Relaxed structures: P63mc ZnO(10-10) on P212121 ZnO2H2(101)

3 cells of ZnO(10-10) on 1 of ZnO2H2(101), with [0001] along [010]; the film is strained by +0.0% and −2.8% in the plane and +1.5% along its normal. The learned potential PET-MAD placed the film on the substrate, for up to three pairs of terminations. DFT then relaxed up to 6 Å on each side of the interface, with the rest of the substrate held and the rest of the film rigid, and the same atoms of each slab alone.

The interface (40 H, 88 O and 68 Zn atoms), relaxed in r2SCAN+rVV10:
196
Lattice="5.0583 0 0 0 9.6927 0 0 0 57.6" pbc="T T F"
H 1.984 3.234 7.143
O 2.198 3.789 7.894
H 0.927 6.08 8.218
H 3.516 3.274 8.619
O 0.616 5.95 9.123
Zn 0.814 3.902 9.178
O 4.232 2.949 9.252
H 4.161 6.852 9.296
O 3.476 7.531 9.498
Zn 1.813 6.942 10.282
Zn 4.251 9.026 10.314
O 0.998 8.716 10.74
H 1.654 9.452 10.773
Zn 3.349 2.59 10.894
O 1.656 3.541 10.976
O 3.11 0.611 11.099
H 0.972 3.171 11.573
H 1.82 5.033 11.683
O 1.919 5.982 11.975
H 3.195 0.452 12.081
O 4.488 2.946 12.467
H 0.79 8.555 12.473
H 4.367 3.884 12.743
H 3.418 5.786 12.853
O 0.611 8.35 13.418
O 4.11 5.451 13.472
Zn 0.749 6.387 13.489
O 3.472 0.198 13.697
H 4.183 9.197 13.684
Zn 4.326 1.922 14.11
Zn 1.797 9.424 14.557
O 0.943 1.455 14.969
H 1.654 2.149 14.982
O 3.106 2.969 15.236
Zn 3.261 4.916 15.156
O 1.586 5.893 15.2
H 0.875 5.545 15.801
H 1.83 7.408 15.884
H 3.228 2.738 16.196
O 1.953 8.349 16.183
H 0.699 1.259 16.62
O 4.482 5.34 16.634
H 4.359 6.281 16.932
H 3.404 8.144 17.015
O 0.576 1.028 17.58
O 4.115 7.796 17.616
Zn 0.732 8.773 17.66
H 4.183 1.847 17.834
O 3.472 2.541 17.847
Zn 4.326 4.265 18.259
Zn 1.797 2.074 18.706
O 0.943 3.798 19.119
H 1.654 4.492 19.132
Zn 3.261 7.258 19.305
O 1.586 8.236 19.35
O 3.106 5.311 19.386
H 1.83 0.058 20.034
H 0.875 7.888 19.951
O 1.953 0.999 20.332
H 3.228 5.08 20.346
H 0.699 3.602 20.769
O 4.482 7.683 20.783
H 4.359 8.624 21.082
H 3.404 0.794 21.165
O 0.576 3.371 21.73
O 4.115 0.446 21.766
Zn 0.732 1.423 21.81
H 4.183 4.19 21.984
O 3.472 4.884 21.997
Zn 4.326 6.608 22.409
Zn 1.797 4.417 22.856
H 1.584 6.798 23.349
O 0.889 6.106 23.363
O 1.592 0.835 23.471
Zn 3.271 9.592 23.461
O 3.111 7.624 23.581
H 0.933 0.432 24.077
H 1.883 2.454 24.2
O 2.114 3.38 24.436
H 3.295 7.397 24.5
H 3.718 3.1 24.881
O 4.478 0.107 24.971
H 4.514 1.092 25.135
O 4.47 2.709 25.391
H 1.161 6.104 25.363
Zn 0.936 3.812 25.995
O 1.209 5.758 26.275
Zn 4.692 8.964 26.699
O 1.566 8.733 26.923
Zn 3.6 2.384 27.098
H 4.66 6.465 27.054
O 1.683 2.579 27.282
Zn 2.149 6.961 27.525
O 4.163 7.171 27.526
H 1.775 9.384 27.615
O 4.225 4.071 27.939
O 4.015 0.646 27.961
H 1.668 2.997 28.18
H 3.357 4.432 28.179
H 3.143 0.504 28.462
O 1.814 6.906 29.445
O 1.951 0.453 29.522
Zn 4.904 6.974 29.518
Zn 0.05 0.56 29.653
O 1.847 3.706 29.676
Zn 4.989 3.778 29.727
Zn 2.444 2.078 30.532
Zn 2.386 5.336 30.527
Zn 2.43 8.524 30.465
O 4.411 8.586 30.475
O 4.412 2.119 30.588
O 4.353 5.445 30.566
O 1.88 2.075 32.428
O 1.856 5.343 32.418
Zn 4.948 5.358 32.431
O 1.876 8.54 32.351
Zn 4.96 8.557 32.369
Zn 4.972 2.099 32.457
Zn 2.433 0.449 33.354
O 4.405 0.46 33.364
Zn 2.422 3.712 33.351
O 4.395 3.732 33.369
Zn 2.428 6.953 33.363
O 4.395 6.977 33.373
O 1.874 0.482 35.237
Zn 4.962 0.478 35.241
O 1.874 3.713 35.237
Zn 4.962 3.709 35.241
O 1.874 6.944 35.237
Zn 4.962 6.94 35.241
Zn 2.433 2.095 36.2
O 4.404 2.096 36.203
Zn 2.433 5.326 36.2
O 4.404 5.327 36.203
Zn 2.433 8.557 36.2
O 4.404 8.558 36.203
O 1.874 2.097 38.079
Zn 4.962 2.094 38.083
O 1.874 5.328 38.079
Zn 4.962 5.324 38.083
O 1.874 8.559 38.079
Zn 4.962 8.555 38.083
Zn 2.433 0.48 39.042
O 4.404 0.48 39.046
Zn 2.433 3.71 39.042
O 4.404 3.711 39.046
Zn 2.433 6.941 39.042
O 4.404 6.942 39.046
O 1.874 0.482 40.922
Zn 4.962 0.478 40.925
O 1.874 3.713 40.922
Zn 4.962 3.709 40.925
O 1.874 6.944 40.922
Zn 4.962 6.94 40.925
Zn 2.433 2.095 41.884
O 4.404 2.096 41.888
Zn 2.433 5.326 41.884
O 4.404 5.327 41.888
Zn 2.433 8.557 41.884
O 4.404 8.558 41.888
O 1.874 2.097 43.764
Zn 4.962 2.094 43.768
O 1.874 5.328 43.764
Zn 4.962 5.324 43.768
O 1.874 8.559 43.764
Zn 4.962 8.555 43.768
Zn 2.433 0.48 44.727
O 4.404 0.48 44.73
Zn 2.433 3.71 44.727
O 4.404 3.711 44.73
Zn 2.433 6.941 44.727
O 4.404 6.942 44.73
O 1.859 0.484 46.593
Zn 4.942 0.481 46.627
O 1.859 3.715 46.593
Zn 4.942 3.712 46.627
O 1.859 6.945 46.593
Zn 4.942 6.943 46.627
Zn 2.443 2.099 47.504
Zn 2.443 5.329 47.504
Zn 2.443 8.56 47.504
O 4.401 2.097 47.581
O 4.401 5.328 47.581
O 4.401 8.559 47.581
O 1.859 2.102 49.409
O 1.859 5.333 49.409
O 1.859 8.564 49.409
Zn 4.962 2.101 49.541
Zn 4.962 5.332 49.541
Zn 4.962 8.562 49.541
Zn 2.612 0.487 50.073
Zn 2.612 3.718 50.073
Zn 2.612 6.949 50.073
O 4.426 0.485 50.398
O 4.426 3.716 50.398
O 4.426 6.947 50.398

The strained slab of P63mc ZnO(10-10) alone (48 O and 48 Zn atoms), relaxed in r2SCAN+rVV10:
96
Lattice="5.0583 0 0 0 9.6927 0 0 0 34.56" pbc="T T F"
O 1.948 0.463 6.867
O 1.948 3.693 6.867
O 1.949 6.924 6.866
Zn 0.134 0.463 7.191
Zn 0.134 3.694 7.192
Zn 0.135 6.925 7.192
Zn 2.484 2.077 7.722
Zn 2.484 5.308 7.722
Zn 2.483 8.539 7.722
O 4.439 2.078 7.855
O 4.44 5.31 7.856
O 4.439 8.54 7.855
O 1.923 2.073 9.681
O 1.924 5.304 9.681
O 1.924 8.534 9.682
Zn 5.022 2.074 9.76
Zn 5.023 5.305 9.76
Zn 5.022 8.536 9.76
Zn 2.463 0.457 10.636
Zn 2.463 3.688 10.636
Zn 2.464 6.918 10.636
O 4.44 0.458 10.671
O 4.441 3.69 10.671
O 4.44 6.921 10.672
O 1.925 0.457 12.533
Zn 5.013 0.453 12.537
O 1.925 3.687 12.533
Zn 5.013 3.684 12.537
O 1.925 6.918 12.533
Zn 5.013 6.915 12.537
Zn 2.484 2.07 13.496
O 4.455 2.071 13.499
Zn 2.484 5.301 13.496
O 4.455 5.301 13.499
Zn 2.484 8.531 13.496
O 4.455 8.532 13.499
O 1.925 2.072 15.375
Zn 5.013 2.068 15.379
O 1.925 5.303 15.375
Zn 5.013 5.299 15.379
O 1.925 8.534 15.375
Zn 5.013 8.53 15.379
Zn 2.484 0.454 16.338
O 4.455 0.455 16.342
Zn 2.484 3.685 16.338
O 4.455 3.686 16.342
Zn 2.484 6.916 16.338
O 4.455 6.917 16.342
O 1.925 0.457 18.218
Zn 5.013 0.453 18.221
O 1.925 3.687 18.218
Zn 5.013 3.684 18.221
O 1.925 6.918 18.218
Zn 5.013 6.915 18.221
Zn 2.484 2.07 19.18
O 4.455 2.071 19.184
Zn 2.484 5.301 19.18
O 4.455 5.301 19.184
Zn 2.484 8.531 19.18
O 4.455 8.532 19.184
O 1.925 2.072 21.06
Zn 5.013 2.068 21.064
O 1.925 5.303 21.06
Zn 5.013 5.299 21.064
O 1.925 8.534 21.06
Zn 5.013 8.53 21.064
Zn 2.484 0.454 22.023
O 4.455 0.455 22.026
Zn 2.484 3.685 22.023
O 4.455 3.686 22.026
Zn 2.484 6.916 22.023
O 4.455 6.917 22.026
O 1.911 0.458 23.889
Zn 4.993 0.456 23.923
O 1.911 3.689 23.889
Zn 4.993 3.687 23.923
O 1.911 6.92 23.889
Zn 4.993 6.917 23.923
Zn 2.494 2.073 24.8
Zn 2.494 5.304 24.8
Zn 2.494 8.535 24.8
O 4.452 2.072 24.877
O 4.452 5.303 24.877
O 4.452 8.534 24.877
O 1.91 2.077 26.705
O 1.91 5.308 26.705
O 1.91 8.539 26.705
Zn 5.014 2.075 26.836
Zn 5.014 5.306 26.836
Zn 5.014 8.537 26.836
Zn 2.664 0.462 27.369
Zn 2.664 3.692 27.369
Zn 2.664 6.923 27.369
O 4.477 0.46 27.694
O 4.477 3.691 27.694
O 4.477 6.921 27.694
